Relaxed structures: KAg3CdC6N6

One point defect at a time was put into KAg3CdC6N6: N vacancy; Ag vacancy; C interstitial. The perfect cell has 34 atoms. Its lattice was held, and the atoms relaxed.

KAg3CdC6N6 (P312), relaxed in PBEsol:
{"group": "P312", "cell": {"a": 6.754, "c": 8.389}, "sites": [["Ag", "3k", 0.3543, 0.1772, 0.5], ["C", "6l", 0.3412, 0.0243, 0.2908], ["Cd", "1c", "1/3", "2/3", 0], ["K", "1a", 0, 0, 0], ["N", "6l", 0.0661, 0.3936, 0.1693]]}

A neutral N vacancy in KAg3CdC6N6 (P312), 34-atom cell, spin-polarized, relaxed in PBEsol:
33
Lattice="6.7535 0 0 -3.3768 5.8487 0 0 0 16.7787" pbc="T T T"
Cd -0.368 3.181 0.561
N 1.694 3.83 1.566
N -1.248 5.21 1.551
C 1.716 0.173 2.285
C -0.748 1.934 2.422
C 2.352 3.787 2.531
Ag 0.896 1.448 3.673
Ag 4.983 1.312 4.091
Ag 3.454 3.796 4.225
C 1.192 2.083 5.681
C 4.512 0.361 5.867
C -2.22 3.921 5.929
N 1.057 2.49 6.771
N -1.626 4.054 6.924
N 1.035 5.651 6.89
K 0.209 0.161 8.324
Cd 0.223 4.078 8.4
N -0.659 2.445 9.746
N 2.037 4.102 9.876
N -0.815 5.574 9.919
C -1.069 1.952 10.723
C 2.572 3.961 10.907
C 2.296 0.191 10.96
Ag 5.011 1.035 12.398
Ag 3.507 3.727 12.71
Ag 1.826 0.97 12.791
C 4.469 0.067 14.093
C 4.424 3.58 14.531
C 1.18 1.706 14.588
N 0.843 5.382 15.104
N 0.794 2.09 15.623
N -1.828 3.516 15.586
K 3.081 5.461 16.572

A neutral Ag vacancy in KAg3CdC6N6 (P312), 34-atom cell, spin-polarized, relaxed in PBEsol:
{"group": "C2", "cell": {"a": 6.754, "b": 11.697, "c": 16.779, "beta": 90.0}, "sites": [["Ag", "2b", 0, 0.1784, 0.5], ["Ag", "4c", 0.2068, 0.3613, 0.9811], ["Ag", "4c", 0.2416, 0.4189, 0.5033], ["C", "4c", 0.1349, 0.1718, 0.393], ["C", "4c", 0.1466, 0.4708, 0.8896], ["C", "4c", 0.1698, 0.8485, 0.3922], ["C", "4c", 0.1707, 0.4948, 0.3985], ["C", "4c", 0.215, 0.8206, 0.9042], ["C", "4c", 0.2288, 0.222, 0.8978], ["Cd", "4c", 0.0136, 0.6688, 0.7496], ["K", "4c", 0.023, 0.0035, 0.7611], ["N", "4c", 0.1142, 0.8098, 0.332], ["N", "4c", 0.1342, 0.527, 0.8323], ["N", "4c", 0.1356, 0.54, 0.3381], ["N", "4c", 0.1601, 0.7987, 0.8399], ["N", "4c", 0.2136, 0.1637, 0.3313], ["N", "4c", 0.2488, 0.1687, 0.8393]]}
